Relaxed surfaces of Mn5O8 (R-3m)

Miller indices refer to the conventional cell with roughly a = 5.7 Å, c = 14.7 Å. A slab's termination, or an adsorbate's site, needn't be the most stable one. Unless it was free, the lattice is the bulk crystal's, which may come from another functional.

A (0001) slab with OH added as an adsorbate (1 H, 10 Mn and 17 O atoms, net moment 37 μB), relaxed in r2SCAN+U with the first 8 atoms held:
28
Lattice="5.7236 0 0 -2.8618 4.9568 0 0 0 23.5105" pbc="T T F"
Mn 5.718 0.001 6.4
O 1.557 0.902 7.008
O 4.159 0.9 7.013
O 2.856 3.155 7.01
O -0.006 3.304 7.074
Mn 2.856 0.008 8.046
Mn 1.432 2.475 8.044
Mn 4.281 2.475 8.046
O 2.854 1.653 9.026
O -0.005 1.778 9.111
O -1.328 4.069 9.115
O 1.313 4.066 9.115
Mn 2.852 4.954 10.235
Mn -0.02 3.306 10.779
O -0.03 1.517 11.879
O -1.573 4.192 11.888
O 1.523 4.197 11.9
O 2.85 1.662 12.002
Mn 1.412 0.834 12.958
Mn 4.278 0.83 12.965
Mn 2.842 3.311 12.973
O 5.703 0.007 13.928
O 2.827 0.113 13.975
O 1.484 2.417 13.964
O 4.231 2.451 13.987
Mn -0.015 3.322 14.774
O 0.706 3.788 16.338
H 0.924 4.721 16.437

A (0001) slab with OH added as an adsorbate (1 H, 10 Mn and 17 O atoms, net moment 37 μB), relaxed in r2SCAN+U with the first 8 atoms held:
28
Lattice="5.7236 0 0 -2.8618 4.9568 0 0 0 23.5105" pbc="T T F"
Mn 5.718 0.001 6.4
O 1.557 0.902 7.008
O 4.159 0.9 7.013
O 2.856 3.155 7.01
O -0.006 3.304 7.074
Mn 2.856 0.008 8.046
Mn 1.432 2.475 8.044
Mn 4.281 2.475 8.046
O 2.854 1.653 9.026
O -0.005 1.778 9.111
O -1.33 4.07 9.111
O 1.314 4.066 9.116
Mn 2.858 4.954 10.231
Mn -0.009 3.306 10.78
O -0.013 1.516 11.874
O -1.556 4.193 11.881
O 1.537 4.196 11.897
O 2.867 1.659 12.001
Mn 1.428 0.833 12.957
Mn 4.294 0.83 12.962
Mn 2.859 3.309 12.969
O -0.004 0.006 13.923
O 2.842 0.115 13.979
O 1.502 2.416 13.963
O 4.255 2.456 13.978
Mn 0.002 3.329 14.778
O 0.729 3.779 16.347
H 0.846 4.724 16.496

A (0001) slab with O added as an adsorbate (10 Mn and 17 O atoms, net moment 38 μB), relaxed in r2SCAN+U with the first 8 atoms held:
27
Lattice="5.7236 0 0 -2.8618 4.9568 0 0 0 23.5105" pbc="T T F"
Mn 5.718 0.001 6.4
O 1.557 0.902 7.008
O 4.159 0.9 7.013
O 2.856 3.155 7.01
O -0.006 3.304 7.074
Mn 2.856 0.008 8.046
Mn 1.432 2.475 8.044
Mn 4.281 2.475 8.046
O 2.855 1.655 9.027
O -0.005 1.776 9.111
O -1.326 4.069 9.113
O 1.313 4.068 9.114
Mn 2.86 4.94 10.232
Mn -0.004 3.316 10.776
O -0.005 1.523 11.865
O -1.549 4.183 11.897
O 1.539 4.184 11.896
O 2.858 1.627 12.002
Mn 1.401 0.835 12.949
Mn 4.312 0.835 12.95
Mn 2.857 3.28 12.983
O 5.718 0.006 13.93
O 2.855 0.009 13.977
O 1.524 2.378 13.99
O 4.186 2.376 13.998
Mn -0.008 3.087 14.98
O 2.855 0.071 15.408

A (0001) slab with O added as an adsorbate (10 Mn and 17 O atoms, net moment 36 μB), relaxed in r2SCAN+U with the first 8 atoms held:
27
Lattice="5.7236 0 0 -2.8618 4.9568 0 0 0 23.5105" pbc="T T F"
Mn 5.718 0.001 6.4
O 1.557 0.902 7.008
O 4.159 0.9 7.013
O 2.856 3.155 7.01
O -0.006 3.304 7.074
Mn 2.856 0.008 8.046
Mn 1.432 2.475 8.044
Mn 4.281 2.475 8.046
O 2.855 1.654 9.027
O -0.005 1.779 9.114
O -1.329 4.069 9.112
O 1.315 4.066 9.113
Mn 2.858 4.954 10.232
Mn -0.01 3.303 10.781
O -0.01 1.516 11.882
O -1.556 4.194 11.883
O 1.538 4.195 11.882
O 2.863 1.643 12.016
Mn 1.419 0.823 12.968
Mn 4.294 0.817 12.967
Mn 2.85 3.303 12.967
O 2.856 4.951 13.922
O 2.85 0.041 13.978
O 1.487 2.438 13.957
O 4.243 2.454 13.98
Mn -0.025 3.308 14.772
O 0.348 3.092 16.297

A (0001) slab with O2H added as an adsorbate (1 H, 10 Mn and 18 O atoms, net moment 37 μB), relaxed in r2SCAN+U with the first 8 atoms held:
29
Lattice="5.7236 0 0 -2.8618 4.9568 0 0 0 23.5105" pbc="T T F"
Mn 5.718 0.001 6.4
O 1.557 0.902 7.008
O 4.159 0.9 7.013
O 2.856 3.155 7.01
O -0.006 3.304 7.074
Mn 2.856 0.008 8.046
Mn 1.432 2.475 8.044
Mn 4.281 2.475 8.046
O 2.855 1.653 9.026
O -0.005 1.776 9.109
O -1.328 4.068 9.115
O 1.315 4.067 9.113
Mn 2.859 4.954 10.231
Mn -0.009 3.298 10.779
O -0.006 1.509 11.876
O -1.555 4.185 11.895
O 1.544 4.186 11.88
O 2.849 1.657 11.998
Mn 1.426 0.822 12.964
Mn 4.279 0.82 12.952
Mn 2.849 3.308 12.966
O 2.847 4.953 13.923
O 2.862 0.091 13.952
O 1.471 2.435 13.978
O 4.201 2.403 13.996
Mn -0.035 3.235 14.801
O -0.831 3.732 16.399
H 3.417 0.078 16.488
O 0.547 4.069 16.63

A (0001) slab with O2H added as an adsorbate (1 H, 10 Mn and 18 O atoms, net moment 37 μB), relaxed in r2SCAN+U with the first 8 atoms held:
29
Lattice="5.7236 0 0 -2.8618 4.9568 0 0 0 23.5105" pbc="T T F"
Mn 5.718 0.001 6.4
O 1.557 0.902 7.008
O 4.159 0.9 7.013
O 2.856 3.155 7.01
O -0.006 3.304 7.074
Mn 2.856 0.008 8.046
Mn 1.432 2.475 8.044
Mn 4.281 2.475 8.046
O 2.855 1.653 9.026
O -0.005 1.779 9.114
O -1.329 4.068 9.113
O 1.315 4.067 9.111
Mn 2.859 4.955 10.231
Mn -0.014 3.299 10.779
O -0.006 1.516 11.891
O -1.552 4.198 11.892
O 1.533 4.193 11.878
O 2.841 1.642 11.992
Mn 1.418 0.821 12.974
Mn 4.276 0.819 12.951
Mn 2.845 3.296 12.953
O 2.844 4.95 13.927
O 2.865 0.111 14.004
O 1.528 2.428 14.003
O 4.19 2.423 13.958
Mn 0.037 3.329 14.837
H 3.62 2.02 15.542
O 3.84 2.067 16.521
O -0.739 2.785 16.536

A (0001) slab with O2H added as an adsorbate (1 H, 10 Mn and 18 O atoms, net moment 37 μB), relaxed in r2SCAN+U with the first 8 atoms held:
29
Lattice="5.7236 0 0 -2.8618 4.9568 0 0 0 23.5105" pbc="T T F"
Mn 5.718 0.001 6.4
O 1.557 0.902 7.008
O 4.159 0.9 7.013
O 2.856 3.155 7.01
O -0.006 3.304 7.074
Mn 2.856 0.008 8.046
Mn 1.432 2.475 8.044
Mn 4.281 2.475 8.046
O 2.854 1.653 9.026
O -0.005 1.779 9.113
O -1.331 4.07 9.109
O 1.314 4.066 9.116
Mn 2.858 4.955 10.23
Mn -0.009 3.31 10.781
O -0.015 1.521 11.884
O -1.556 4.201 11.875
O 1.535 4.206 11.896
O 2.871 1.654 11.999
Mn 1.428 0.836 12.954
Mn 4.298 0.83 12.969
Mn 2.857 3.305 12.964
O 0.001 0.009 13.927
O 1.505 2.429 13.947
O 2.838 0.111 14
O 4.228 2.459 13.981
Mn -0.048 3.362 14.804
H 1.228 1.905 16.386
O 0.824 3.769 16.389
O 0.414 2.406 16.585

A (0001) slab (10 Mn and 16 O atoms, net moment 38 μB), relaxed in r2SCAN+U with the first 8 atoms held:
26
Lattice="5.7236 0 0 -2.8618 4.9568 0 0 0 23.5105" pbc="T T F"
Mn 5.718 0.001 6.4
O 1.557 0.902 7.008
O 4.159 0.9 7.013
O 2.856 3.155 7.01
O -0.006 3.304 7.074
Mn 2.856 0.008 8.046
Mn 1.432 2.475 8.044
Mn 4.281 2.475 8.046
O 2.855 1.653 9.026
O -0.005 1.778 9.113
O -1.33 4.07 9.113
O 1.316 4.067 9.113
Mn 2.859 4.956 10.238
Mn -0.007 3.305 10.771
O -0.005 1.526 11.896
O -1.542 4.191 11.896
O 1.536 4.193 11.895
O 2.859 1.651 11.983
Mn 1.434 0.829 12.964
Mn 4.282 0.829 12.964
Mn 2.858 3.296 12.963
O 5.719 0 13.935
O 2.858 0.149 13.999
O 1.556 2.404 13.997
O 4.157 2.401 14.001
Mn -0.005 3.303 14.608
